Relaxed surfaces of BaZrP2 (R-3m)

Miller indices refer to the conventional cell with roughly a = 4.0 Å, c = 21.6 Å. A slab's termination, or an adsorbate's site, needn't be the most stable one. Unless it was free, the lattice is the bulk crystal's, which may come from another functional.

A (10-14) slab (5 Ba, 10 P and 5 Zr atoms), relaxed in r2SCAN:
20
Lattice="3.9934 0 0 0 8.587 0 0 0 27.8806" pbc="T T F"
Ba 1.997 2.943 7.864
P 0 5.541 7.953
P 0 0.507 8.298
Zr 1.997 7.266 8.402
P 1.997 7.351 10.913
Zr 0 0.634 11
Ba 0 4.825 11.028
P 1.997 2.415 11.169
P 0 0.622 13.716
Zr 1.997 2.436 13.94
Ba 1.997 6.73 13.94
P 0 4.251 14.164
P 1.997 2.458 16.712
Ba 0 0.048 16.852
Zr 0 4.239 16.88
P 1.997 6.109 16.968
Zr 1.997 6.194 19.478
P 0 4.365 19.583
P 0 7.918 19.928
Ba 1.997 1.93 20.017

A (01-12) slab (10 Ba, 20 P and 10 Zr atoms), relaxed in r2SCAN:
40
Lattice="7.9867 0 0 3.9934 7.6019 0 0 0 32.0452" pbc="T T F"
P 7.98 6.831 8.075
P 3.987 5.375 8.634
Ba 7.98 1.537 9.204
Ba 3.987 2.075 9.25
Zr 6.261 6.013 9.726
Zr 9.699 6.013 9.726
P 7.98 4.544 10.881
P 3.987 4.884 10.864
P 2.024 0.459 11.197
P 5.95 0.459 11.197
Ba 2.016 3.15 12.749
Ba 5.958 3.15 12.749
Zr 3.987 7.024 12.827
Zr 7.98 7.039 12.911
P 5.978 5.945 14.244
P 9.982 5.945 14.244
P 3.987 1.442 14.501
P 7.98 1.452 14.475
Zr 1.965 0.402 16.007
Zr 6.008 0.402 16.007
Ba 3.987 4.202 16.013
Ba 7.98 4.204 16.001
P 3.987 6.955 17.539
P 7.98 6.965 17.514
P 1.985 2.462 17.77
P 5.989 2.462 17.77
Zr 3.987 1.368 19.103
Zr 7.98 1.383 19.187
Ba 6.009 5.256 19.265
Ba 9.951 5.256 19.265
P 2.024 0.346 20.817
P 5.95 0.346 20.817
P 7.98 3.523 21.15
P 3.987 3.862 21.133
Zr 2.268 2.393 22.288
Zr 5.705 2.393 22.288
Ba 7.98 6.331 22.764
Ba 3.987 6.87 22.81
P 7.98 3.031 23.38
P 3.987 1.576 23.939

A (10-17) slab (14 Ba, 28 P and 14 Zr atoms), relaxed in r2SCAN:
56
Lattice="7.9867 0 0 -1.9967 10.8439 0 0 0 31.9716" pbc="T T F"
Ba 5.992 10.291 7.876
P 0.003 8.393 8.822
P 3.993 8.398 8.83
P 0.004 4.92 9.419
P 3.992 4.952 9.417
Zr 5.996 6.707 9.433
Zr 1.998 6.753 9.392
Ba 2.032 2.57 10.081
Ba 5.957 2.558 10.088
P 0.003 0.253 10.893
P 3.995 0.258 11.028
Zr 0.02 9.33 11.338
Zr 3.976 9.331 11.336
P 1.998 7.514 11.78
P 5.993 7.504 11.821
Ba 0.006 5.114 12.6
Ba 3.991 5.117 12.597
P 1.995 2.808 13.333
P 5.993 2.812 13.324
Zr 0.001 1.019 13.624
Zr 3.993 0.99 13.582
P -0.013 10.048 13.925
P 4.006 10.048 13.934
Ba 1.998 7.725 14.892
Ba 5.989 7.734 14.888
P 3.991 5.397 15.731
P 0.001 5.404 15.765
Zr 2.012 3.584 15.985
Zr 5.974 3.587 15.986
P -0.001 1.766 16.206
P 3.995 1.773 16.24
Ba 0.001 10.281 17.084
Ba 3.992 10.289 17.08
P 1.984 7.967 18.037
P 6.003 7.967 18.047
Zr -0.001 6.151 18.348
Zr 3.994 6.181 18.39
P 1.994 4.359 18.648
P 5.991 4.362 18.638
Ba -0.006 2.057 19.372
Ba 3.996 2.054 19.375
P -0.003 10.51 20.15
P 3.992 10.501 20.192
Zr 2.014 8.684 20.635
Zr 5.97 8.684 20.634
P 3.992 6.913 20.944
P -0.003 6.918 21.079
Ba 2.029 4.613 21.883
Ba 5.954 4.601 21.891
Zr 1.991 0.464 22.539
Zr 5.989 0.418 22.579
P 3.995 2.219 22.555
P -0.004 2.251 22.552
P 1.997 9.617 23.141
P 5.987 9.621 23.15
Ba -0.002 7.724 24.096

A (11-23) slab (14 Ba, 28 P and 14 Zr atoms), relaxed in r2SCAN:
56
Lattice="7.6019 0 0 2.0977 13.6734 0 0 0 29.2743" pbc="T T F"
P 3.552 0.586 8.212
P 5.851 9.539 8.316
Zr 4.848 11.742 8.38
Ba 7.685 6.956 8.611
Ba 6.778 0.091 8.661
P 1.689 4.25 9.443
P 2.734 11.152 9.448
Zr 3.96 8.77 10.129
Zr 2.551 2.034 10.192
P 4.916 6.385 10.161
P 5.994 13.15 10.17
Ba 6.527 3.707 10.737
Ba 7.665 10.434 10.775
P 1.744 7.864 11.226
P 0.552 1.01 11.356
Zr 2.785 5.441 11.636
Zr 3.709 12.235 11.905
P 3.783 2.939 12.174
P 4.849 9.804 12.23
Ba 6.616 7.157 12.712
Ba 5.469 0.32 12.772
P 8.285 4.553 13.27
P 9.31 11.397 13.308
Zr 2.756 8.891 13.712
Zr 1.648 2.083 13.825
P 3.784 6.411 14.003
P 4.79 13.25 14.069
Ba 5.504 3.821 14.637
Ba 6.553 10.657 14.637
P 8.316 8.064 15.205
P 7.224 1.23 15.272
Zr 1.758 5.559 15.449
Zr 2.748 12.423 15.562
P 2.723 3.088 16.004
P 3.796 9.918 15.966
Ba 5.54 7.321 16.503
Ba 4.393 0.484 16.562
P 8.257 11.511 17.044
P 7.225 4.703 17.1
Zr 1.795 9.08 17.369
Zr 0.621 2.201 17.638
P 2.854 6.631 17.918
P 3.76 13.451 18.049
Ba 4.482 3.934 18.537
Ba 5.441 10.881 18.5
P 6.093 1.256 19.113
Zr 8.458 5.607 19.082
P 7.112 8.165 19.104
Zr 9.146 12.544 19.145
P 1.717 3.392 19.831
P 2.77 10.162 19.826
Ba 4.231 7.55 20.613
Ba 3.323 0.685 20.663
Zr 8.258 9.572 20.894
P 7.255 11.775 20.958
P 7.456 7.055 21.062
